Relaxed structures from a DFT study of TaCl5 adsorbed on bare bixbyite Y2O3(111)

They can include metastable forms and reference structures, such as a clean host or a free molecule. Learned potentials proposed many of the starting structures, and made any amorphous part.

A slab (Cl5O72TaY48), relaxed in r2SCAN+rVV10 with the first 40 atoms held:
126
Lattice="14.9658 0 0 -7.4829 12.9608 0 0 0 29" pbc="T T F"
O -0.028 6.558 5
O -1.793 9.699 5
O 1.81 9.658 5.001
O 3.585 6.307 5.317
O -3.818 6.697 5.316
O 0.222 12.912 5.317
O 9.199 3.11 5.449
O 7.665 6.412 5.45
O 10.955 0.029 5.457
O 5.573 3.434 5.451
O 2.027 3.454 5.459
O 9.457 9.473 5.458
Y 7.277 2.026 5.811
Y 9.565 5.29 5.811
Y 5.596 5.64 5.811
Y -0.003 8.639 5.75
Y -1.866 5.791 5.893
Y 3.393 8.45 5.894
Y -1.538 11.675 5.894
Y 11.103 2.109 6.04
Y 3.754 2.286 6.041
Y 1.62 5.535 6.039
Y 7.582 8.562 6.041
Y -3.504 8.785 6.039
Y 1.873 11.597 6.039
Y 0.318 2.337 6.259
Y -5.621 11.512 6.259
Y 5.294 12.068 6.259
O 1.976 0.774 6.368
O 13.301 1.325 6.368
O 7.161 10.857 6.368
O 5.379 0.816 6.641
O 11.563 4.25 6.64
O 5.496 7.889 6.642
O -0.355 4.382 6.806
O 3.86 10.463 6.805
O -3.515 11.072 6.805
O -1.696 7.598 7.076
O 1.743 7.694 7.076
O -0.058 10.624 7.076
O 7.558 2.284 7.975
O 5.69 5.267 7.975
O 9.214 5.398 7.979
O 11.003 1.901 8.214
O 3.625 2.484 8.213
O 7.822 8.574 8.214
O 0.288 2.114 8.446
O 2.018 5.128 8.364
O -4.046 8.651 8.358
O -5.817 11.648 8.443
O 2.036 12.144 8.358
O 5.497 12.146 8.443
Y 2.132 0.879 8.834
Y 5.577 1.339 8.81
Y 11.022 4.161 8.809
Y 5.868 7.441 8.809
Y 7.163 10.663 8.816
Y 13.132 1.407 8.852
Y 0.002 4.339 9.043
Y 7.494 4.31 9.017
Y -3.749 10.789 9.021
Y 3.714 10.791 9.018
Y 9.117 1.185 9.229
Y 3.963 4.472 9.207
Y 1.85 7.234 9.209
Y 9.398 7.295 9.225
Y -2.12 7.757 9.212
Y 0.271 10.958 9.185
O -0.274 6.539 9.634
O 1.931 9.474 9.576
O -1.709 9.951 9.599
O -2.005 3.506 9.693
O 5.435 9.449 9.693
O -3.446 12.941 9.675
O 7.143 0.1 9.825
O 11.337 6.153 9.819
O 4.015 6.722 9.844
O 7.43 6.348 10.046
O 5.754 3.235 10.056
O 9.293 3.358 10.06
O 13.179 0.92 10.978
O 1.685 1.049 10.961
O 7.505 10.954 10.962
O -3.99 10.515 11.239
O 0.378 4.286 11.261
O 3.631 11.027 11.27
O 9.485 0.72 11.392
O 3.405 4.385 11.398
O 9.579 7.821 11.409
O 1.786 7.328 11.512
O 0.263 10.787 11.545
O -1.973 7.859 11.64
Y 2.017 9.59 11.771
Y -1.875 10.079 11.796
Y -0.265 6.359 11.854
Y 7.385 0.076 12.005
Y -1.629 3.11 12.003
Y 3.821 6.4 12.001
Y 11.236 6.356 11.993
Y 5.642 10.049 11.951
Y -3.984 12.812 11.988
Y 9.009 9.913 12.146
Y 11.539 0.15 12.21
Y 1.854 2.85 12.168
Y 9.387 2.991 12.231
Y 5.421 3.326 12.226
Y 7.702 6.586 12.207
Y 0.001 0.013 12.271
O 5.778 5.519 12.53
O 7.315 2.229 12.577
O -2 5.199 12.557
O 9.411 5.193 12.571
O -1.981 12.131 12.56
O 3.82 1.939 12.698
O 11.386 2.305 12.739
O 7.183 8.661 12.671
O 0.016 2.074 13.031
O -5.706 11.89 13.015
O 5.708 11.906 13.016
O 3.795 8.647 13.078
Cl 0.705 8.46 14.084
Cl 2.617 11.052 14.463
Cl 3.178 6.328 14.853
Ta 3.22 8.734 14.86
Cl 5.314 9.105 15.648
Cl 2.283 8.77 17.005

A slab (Cl5O72TaY48), relaxed in r2SCAN+rVV10 with the first 40 atoms held:
126
Lattice="14.9658 0 0 -7.4829 12.9608 0 0 0 29" pbc="T T F"
O -0.028 6.558 5
O -1.793 9.699 5
O 1.81 9.658 5.001
O 3.585 6.307 5.317
O -3.818 6.697 5.316
O 0.222 12.912 5.317
O 9.199 3.11 5.449
O 7.665 6.412 5.45
O 10.955 0.029 5.457
O 5.573 3.434 5.451
O 2.027 3.454 5.459
O 9.457 9.473 5.458
Y 7.277 2.026 5.811
Y 9.565 5.29 5.811
Y 5.596 5.64 5.811
Y -0.003 8.639 5.75
Y -1.866 5.791 5.893
Y 3.393 8.45 5.894
Y -1.538 11.675 5.894
Y 11.103 2.109 6.04
Y 3.754 2.286 6.041
Y 1.62 5.535 6.039
Y 7.582 8.562 6.041
Y -3.504 8.785 6.039
Y 1.873 11.597 6.039
Y 0.318 2.337 6.259
Y -5.621 11.512 6.259
Y 5.294 12.068 6.259
O 1.976 0.774 6.368
O 13.301 1.325 6.368
O 7.161 10.857 6.368
O 5.379 0.816 6.641
O 11.563 4.25 6.64
O 5.496 7.889 6.642
O -0.355 4.382 6.806
O 3.86 10.463 6.805
O -3.515 11.072 6.805
O -1.696 7.598 7.076
O 1.743 7.694 7.076
O -0.058 10.624 7.076
O 7.547 2.277 7.979
O 5.679 5.268 7.976
O 9.196 5.394 7.975
O 10.994 1.895 8.214
O 3.624 2.476 8.215
O 7.819 8.574 8.212
O 0.284 2.122 8.443
O 2.013 5.12 8.358
O -4.055 8.644 8.364
O -5.799 11.65 8.445
O 2.029 12.134 8.357
O 5.51 12.169 8.444
Y 5.572 1.33 8.81
Y 13.132 1.421 8.816
Y 10.99 4.153 8.809
Y 5.85 7.456 8.81
Y 7.175 10.67 8.834
Y 2.131 0.879 8.853
Y 0.002 4.344 9.018
Y 7.465 4.311 9.018
Y -3.73 10.784 9.043
Y 3.732 10.807 9.02
Y 9.098 1.169 9.225
Y 3.947 4.468 9.229
Y 1.869 7.242 9.185
Y 9.371 7.288 9.207
Y -2.146 7.736 9.208
Y 0.292 10.913 9.212
O -0.247 6.547 9.576
O 1.987 9.46 9.599
O -1.687 9.924 9.633
O -2.021 3.525 9.693
O 5.444 9.47 9.675
O -3.448 12.939 9.693
O 7.14 0.061 9.819
O 11.294 6.118 9.843
O 3.995 6.72 9.825
O 9.263 3.348 10.046
O 5.742 3.229 10.061
O 7.405 6.355 10.056
O 13.213 0.98 10.963
O 1.687 1.083 10.978
O 7.546 10.972 10.962
O 3.615 11.154 11.239
O 0.248 4.297 11.27
O -3.964 10.486 11.26
O 9.464 0.75 11.409
O 3.361 4.382 11.393
O 9.574 7.815 11.398
O 1.724 7.335 11.544
O -2.032 7.746 11.51
O 0.307 10.735 11.64
Y -0.189 6.413 11.771
Y 2.18 9.54 11.795
Y -1.847 10.006 11.853
Y 7.366 0.047 11.993
Y -1.605 3.045 11.952
Y 11.112 6.447 12.002
Y 3.853 6.522 12.005
Y 5.601 10 11.988
Y -3.979 12.812 12.003
Y 11.56 0.197 12.147
Y 1.84 2.888 12.211
Y 9.333 2.992 12.207
Y 5.377 3.33 12.231
Y 7.65 6.598 12.226
Y 9.02 9.925 12.168
Y -7.476 12.949 12.272
O 9.371 5.193 12.53
O 7.271 2.209 12.571
O 5.753 5.506 12.577
O 4.01 8.606 12.56
O -1.984 12.088 12.556
O 3.784 1.943 12.739
O 11.388 2.405 12.673
O 7.248 8.678 12.697
O -0.029 2.06 13.017
O -5.698 11.905 13.031
O 5.664 11.952 13.015
O -1.895 5.351 13.079
Cl -0.505 8.119 14.079
Cl 0.776 5.165 14.463
Cl -3.59 7.059 14.846
Ta -1.531 5.811 14.859
Cl 12.702 3.819 15.658
Cl -1.029 6.613 17

A slab (Cl5O72TaY48), relaxed in r2SCAN+rVV10 with the first 40 atoms held:
126
Lattice="14.9658 0 0 -7.4829 12.9608 0 0 0 29" pbc="T T F"
O -0.028 6.558 5
O -1.793 9.699 5
O 1.81 9.658 5.001
O 3.585 6.307 5.317
O -3.818 6.697 5.316
O 0.222 12.912 5.317
O 9.199 3.11 5.449
O 7.665 6.412 5.45
O 10.955 0.029 5.457
O 5.573 3.434 5.451
O 2.027 3.454 5.459
O 9.457 9.473 5.458
Y 7.277 2.026 5.811
Y 9.565 5.29 5.811
Y 5.596 5.64 5.811
Y -0.003 8.639 5.75
Y -1.866 5.791 5.893
Y 3.393 8.45 5.894
Y -1.538 11.675 5.894
Y 11.103 2.109 6.04
Y 3.754 2.286 6.041
Y 1.62 5.535 6.039
Y 7.582 8.562 6.041
Y -3.504 8.785 6.039
Y 1.873 11.597 6.039
Y 0.318 2.337 6.259
Y -5.621 11.512 6.259
Y 5.294 12.068 6.259
O 1.976 0.774 6.368
O 13.301 1.325 6.368
O 7.161 10.857 6.368
O 5.379 0.816 6.641
O 11.563 4.25 6.64
O 5.496 7.889 6.642
O -0.355 4.382 6.806
O 3.86 10.463 6.805
O -3.515 11.072 6.805
O -1.696 7.598 7.076
O 1.743 7.694 7.076
O -0.058 10.624 7.076
O 7.549 2.284 7.975
O 5.67 5.278 7.969
O 9.207 5.408 7.97
O 11.007 1.911 8.209
O 3.623 2.475 8.211
O 7.818 8.571 8.206
O 1.989 5.124 8.356
O -4.046 8.658 8.354
O -5.8 11.648 8.433
O 2.045 12.131 8.356
O 0.267 2.1 8.452
O 5.506 12.159 8.454
Y 2.137 0.873 8.827
Y 5.602 1.321 8.831
Y 11.005 4.175 8.804
Y 5.843 7.448 8.801
Y 7.176 10.661 8.819
Y 13.1 1.4 8.882
Y -0.012 4.314 9.007
Y 7.474 4.319 9.005
Y -3.743 10.798 9.019
Y 3.731 10.789 9.014
Y 9.122 1.193 9.22
Y 3.942 4.469 9.203
Y 1.82 7.226 9.203
Y 9.381 7.302 9.214
Y -2.137 7.77 9.195
Y 0.312 10.937 9.213
O -0.301 6.513 9.609
O 1.98 9.431 9.613
O -1.686 9.95 9.593
O -2.019 3.509 9.7
O 5.446 9.457 9.658
O -3.441 12.941 9.677
O 11.342 6.165 9.805
O 3.954 6.73 9.815
O 7.198 0.063 9.865
O 5.73 3.247 10.022
O 9.273 3.396 10.04
O 7.401 6.362 10.04
O 7.567 10.958 10.933
O 1.675 1.029 10.951
O 13.051 1.017 11.072
O 0.306 4.222 11.249
O -3.957 10.53 11.241
O 3.605 11.106 11.234
O 9.599 0.891 11.342
O 3.368 4.363 11.369
O 9.586 7.835 11.373
O 0.322 10.71 11.631
O 1.639 7.289 11.678
O -1.972 7.858 11.678
Y -0.345 6.299 11.783
Y 2.177 9.507 11.81
Y -1.848 10.097 11.777
Y -1.543 3.108 11.975
Y 11.194 6.373 11.973
Y 3.841 6.499 11.987
Y 5.631 9.922 11.953
Y -3.958 12.807 11.991
Y 7.508 0.021 12.098
Y 1.871 2.822 12.144
Y 9.03 9.921 12.144
Y 9.238 3.004 12.222
Y 5.367 3.334 12.188
Y 7.677 6.596 12.203
Y 11.492 0.003 12.271
Y 7.48 12.929 12.273
O 7.256 2.217 12.409
O -2.081 5.132 12.549
O 9.391 5.202 12.475
O 5.757 5.505 12.545
O 4.014 8.566 12.546
O -1.927 12.151 12.54
O 3.799 1.929 12.718
O 7.278 8.663 12.705
O 0.024 2.063 13.028
O 5.721 11.826 12.957
O -5.693 11.908 13.021
O 11.265 2.261 13.349
Cl 2.056 12.742 14.277
Cl 8.921 3.195 15.043
Ta 11.065 2.125 15.213
Cl 12.822 0.652 15.387
Cl 12.178 3.992 15.855
Cl 10.256 1.321 17.263
